Relaxed structures from a DFT study of CH3C(CH2)CH3 adsorbed on Si-terminated hexagonal MoSi2(10-11)

They can include metastable forms and reference structures, such as a clean host or a free molecule. Learned potentials proposed many of the starting structures, and made any amorphous part.

A slab (C4H8Mo18Si42), relaxed in rev-vdW-DF2 with the first 27 atoms held:
72
Lattice="10.3614 0 0 -1.1248 10.3002 0 0 0 22.5" pbc="T T F"
Si 4.466 0.665 6
Si 9.451 2.389 6.018
Si 7.545 4.098 6
Si 2.169 5.822 6.018
Si 0.262 7.532 6
Si 5.248 9.255 6.018
Si 1.502 1.751 6.596
Si 4.58 5.184 6.596
Si 7.659 8.617 6.596
Si 7.383 1.099 7.139
Mo 5.476 2.832 7.148
Si 0.1 4.532 7.139
Mo 8.555 6.265 7.148
Si 3.179 7.965 7.139
Mo 1.273 9.699 7.148
Mo 9.818 0.487 7.717
Mo 2.536 3.92 7.717
Mo 5.614 7.354 7.717
Si 3.408 1.566 8.296
Mo 8.417 3.292 8.287
Si 6.487 4.999 8.296
Mo 1.134 6.726 8.287
Si -0.796 8.433 8.296
Mo 4.213 10.159 8.287
Si 0.491 2.657 8.839
Si 3.57 6.09 8.839
Si 6.649 9.524 8.839
Si 1.384 0.374 9.373
Si 6.354 2.088 9.425
Si 4.467 3.806 9.377
Si 9.444 5.54 9.422
Si 7.543 7.238 9.376
Si 2.161 8.986 9.418
Si 8.767 1.477 10.088
Si 1.481 4.906 10.067
Si 4.559 8.348 10.074
Mo 2.33 2.555 10.48
Si 7.367 4.253 10.521
Mo 8.496 9.425 10.478
Si 4.277 0.831 10.592
Mo 5.413 5.973 10.585
Si 0.062 7.713 10.572
Mo 2.46 7.079 11.134
Mo 6.711 0.185 11.21
Mo 9.787 3.624 11.181
Mo 5.259 3.028 11.601
Mo 8.351 6.468 11.602
Mo 1.059 9.921 11.603
Si 0.321 1.278 11.833
Si 3.354 4.689 11.798
Si 6.474 8.132 11.815
Si 7.641 2.465 12.239
Si 0.395 5.858 12.214
Si 3.44 9.254 12.26
Si 3.219 1.725 12.821
Si 1.509 3.454 12.844
Si 6.518 5.008 12.807
Si 4.412 6.988 12.765
Si 9.413 8.59 12.809
Si 7.654 10.298 12.828
C 4.638 6.256 14.518
C 5.968 5.48 14.647
H 3.774 5.593 14.691
H 7.162 7.317 14.804
H 5.017 3.53 14.981
H 8.023 5.85 15.315
C 7.041 6.348 15.312
H 4.577 7.073 15.259
C 5.776 4.181 15.44
H 6.715 3.608 15.507
H 6.755 6.546 16.361
H 5.452 4.423 16.468

A slab (C4H8Mo18Si42), relaxed in rev-vdW-DF2 with the first 27 atoms held:
72
Lattice="10.3614 0 0 -1.1248 10.3002 0 0 0 22.5" pbc="T T F"
Si 4.466 0.665 6
Si 9.451 2.389 6.018
Si 7.545 4.098 6
Si 2.169 5.822 6.018
Si 0.262 7.532 6
Si 5.248 9.255 6.018
Si 1.502 1.751 6.596
Si 4.58 5.184 6.596
Si 7.659 8.617 6.596
Si 7.383 1.099 7.139
Mo 5.476 2.832 7.148
Si 0.1 4.532 7.139
Mo 8.555 6.265 7.148
Si 3.179 7.965 7.139
Mo 1.273 9.699 7.148
Mo 9.818 0.487 7.717
Mo 2.536 3.92 7.717
Mo 5.614 7.354 7.717
Si 3.408 1.566 8.296
Mo 8.417 3.292 8.287
Si 6.487 4.999 8.296
Mo 1.134 6.726 8.287
Si -0.796 8.433 8.296
Mo 4.213 10.159 8.287
Si 0.491 2.657 8.839
Si 3.57 6.09 8.839
Si 6.649 9.524 8.839
Si 1.388 0.374 9.377
Si 6.369 2.107 9.422
Si 4.467 3.801 9.375
Si 9.442 5.553 9.418
Si 7.541 7.242 9.372
Si 2.148 8.953 9.425
Si 8.767 1.473 10.072
Si 1.476 4.912 10.072
Si 4.56 8.342 10.087
Si 4.287 0.819 10.517
Mo 5.417 5.99 10.478
Mo 8.491 9.423 10.48
Mo 2.336 2.54 10.585
Si 7.346 4.277 10.576
Si 0.074 7.696 10.593
Mo 9.742 3.644 11.14
Mo 6.706 0.189 11.171
Mo 2.508 7.041 11.218
Mo 5.271 3.031 11.612
Mo 8.339 6.487 11.602
Mo 1.056 9.891 11.597
Si 0.281 1.258 11.815
Si 3.419 4.707 11.777
Si 6.476 8.146 11.831
Si 7.676 2.419 12.219
Si 3.434 9.342 12.243
Si 0.35 5.825 12.255
Si 8.779 0.014 12.838
Si 3.444 1.584 12.816
Si 1.326 3.549 12.752
Si 6.326 5.152 12.818
Si 4.589 6.879 12.825
Si 9.372 8.593 12.825
C 2.695 1.912 14.572
C 1.723 3.114 14.605
H 2.164 0.978 14.818
H 3.363 4.57 14.797
H -0.083 1.901 14.927
H 1.76 5.231 15.203
H 3.516 2.039 15.298
C 0.421 2.783 15.35
H -0.287 3.627 15.316
C 2.394 4.332 15.262
H 2.574 4.109 16.329
H 0.649 2.572 16.41

A slab (C4H8Mo18Si42), relaxed in rev-vdW-DF2 with the first 27 atoms held:
72
Lattice="10.3614 0 0 -1.1248 10.3002 0 0 0 22.5" pbc="T T F"
Si 4.466 0.665 6
Si 9.451 2.389 6.018
Si 7.545 4.098 6
Si 2.169 5.822 6.018
Si 0.262 7.532 6
Si 5.248 9.255 6.018
Si 1.502 1.751 6.596
Si 4.58 5.184 6.596
Si 7.659 8.617 6.596
Si 7.383 1.099 7.139
Mo 5.476 2.832 7.148
Si 0.1 4.532 7.139
Mo 8.555 6.265 7.148
Si 3.179 7.965 7.139
Mo 1.273 9.699 7.148
Mo 9.818 0.487 7.717
Mo 2.536 3.92 7.717
Mo 5.614 7.354 7.717
Si 3.408 1.566 8.296
Mo 8.417 3.292 8.287
Si 6.487 4.999 8.296
Mo 1.134 6.726 8.287
Si -0.796 8.433 8.296
Mo 4.213 10.159 8.287
Si 0.491 2.657 8.839
Si 3.57 6.09 8.839
Si 6.649 9.524 8.839
Si 1.384 0.375 9.372
Si 6.351 2.086 9.425
Si 4.467 3.807 9.377
Si 9.448 5.54 9.422
Si 7.546 7.234 9.375
Si 2.159 8.986 9.418
Si 8.764 1.476 10.086
Si 1.484 4.907 10.072
Si 4.555 8.346 10.072
Mo 2.333 2.556 10.48
Si 7.366 4.252 10.518
Mo 8.495 9.423 10.478
Si 4.277 0.83 10.593
Mo 5.415 5.974 10.585
Si 0.064 7.711 10.576
Mo 2.46 7.076 11.141
Mo 6.711 0.175 11.216
Mo 9.785 3.623 11.172
Mo 5.259 3.025 11.599
Mo 8.35 6.465 11.611
Mo 1.056 9.921 11.602
Si 0.318 1.279 11.83
Si 3.36 4.691 11.815
Si 6.497 8.141 11.779
Si 7.638 2.473 12.243
Si 0.393 5.853 12.218
Si 3.429 9.258 12.254
Si 8.79 0.012 12.826
Si 3.215 1.727 12.825
Si 1.494 3.446 12.836
Si 6.52 5.019 12.813
Si 4.407 6.982 12.752
Si 9.405 8.586 12.818
C 5.806 5.371 14.578
C 4.798 6.545 14.607
H 6.384 8.056 14.818
H 5.312 4.429 14.866
H 3.034 5.267 14.91
H 4.756 8.656 15.219
H 6.644 5.545 15.274
C 3.499 6.169 15.336
H 2.76 6.985 15.289
C 5.422 7.78 15.276
H 5.604 7.558 16.343
H 3.721 5.971 16.399

A slab (C4H8Mo18Si42), relaxed in rev-vdW-DF2 with the first 27 atoms held:
72
Lattice="10.3614 0 0 -1.1248 10.3002 0 0 0 22.5" pbc="T T F"
Si 4.466 0.665 6
Si 9.451 2.389 6.018
Si 7.545 4.098 6
Si 2.169 5.822 6.018
Si 0.262 7.532 6
Si 5.248 9.255 6.018
Si 1.502 1.751 6.596
Si 4.58 5.184 6.596
Si 7.659 8.617 6.596
Si 7.383 1.099 7.139
Mo 5.476 2.832 7.148
Si 0.1 4.532 7.139
Mo 8.555 6.265 7.148
Si 3.179 7.965 7.139
Mo 1.273 9.699 7.148
Mo 9.818 0.487 7.717
Mo 2.536 3.92 7.717
Mo 5.614 7.354 7.717
Si 3.408 1.566 8.296
Mo 8.417 3.292 8.287
Si 6.487 4.999 8.296
Mo 1.134 6.726 8.287
Si -0.796 8.433 8.296
Mo 4.213 10.159 8.287
Si 0.491 2.657 8.839
Si 3.57 6.09 8.839
Si 6.649 9.524 8.839
Si 1.393 0.373 9.364
Si 6.356 2.107 9.437
Si 4.466 3.806 9.364
Si 9.429 5.534 9.421
Si 7.545 7.234 9.373
Si 2.162 8.972 9.421
Si 8.774 1.474 10.067
Si 1.481 4.919 10.069
Si 4.568 8.337 10.074
Mo 2.347 2.562 10.479
Mo 5.422 5.974 10.503
Mo 8.499 9.419 10.475
Si 4.284 0.847 10.58
Si 0.074 7.708 10.576
Si 7.35 4.221 10.676
Mo 9.81 3.638 11.138
Mo 6.712 0.187 11.169
Mo 2.5 7.083 11.175
Mo 5.208 3.043 11.621
Mo 8.342 6.492 11.611
Mo 1.048 9.925 11.603
Si 0.291 1.287 11.828
Si 3.354 4.737 11.81
Si 6.459 8.147 11.824
Si 0.39 5.85 12.208
Si 3.469 9.307 12.223
Si 7.714 2.303 12.354
Si 3.133 1.697 12.814
Si 1.508 3.482 12.82
Si 4.523 6.916 12.84
Si 9.401 8.594 12.826
Si 7.674 10.278 12.813
Si 6.385 5.424 12.886
H 5.216 3.103 13.636
C 6.112 3.794 13.906
C 7.338 2.899 14.187
H 8.802 4.523 14.348
H 6.112 1.103 14.54
C 8.46 3.64 14.906
H 5.671 4.182 14.85
C 6.883 1.709 15.042
H 9.326 2.978 15.066
H 7.729 1.047 15.286
H 8.109 3.981 15.898
H 6.463 2.082 15.994
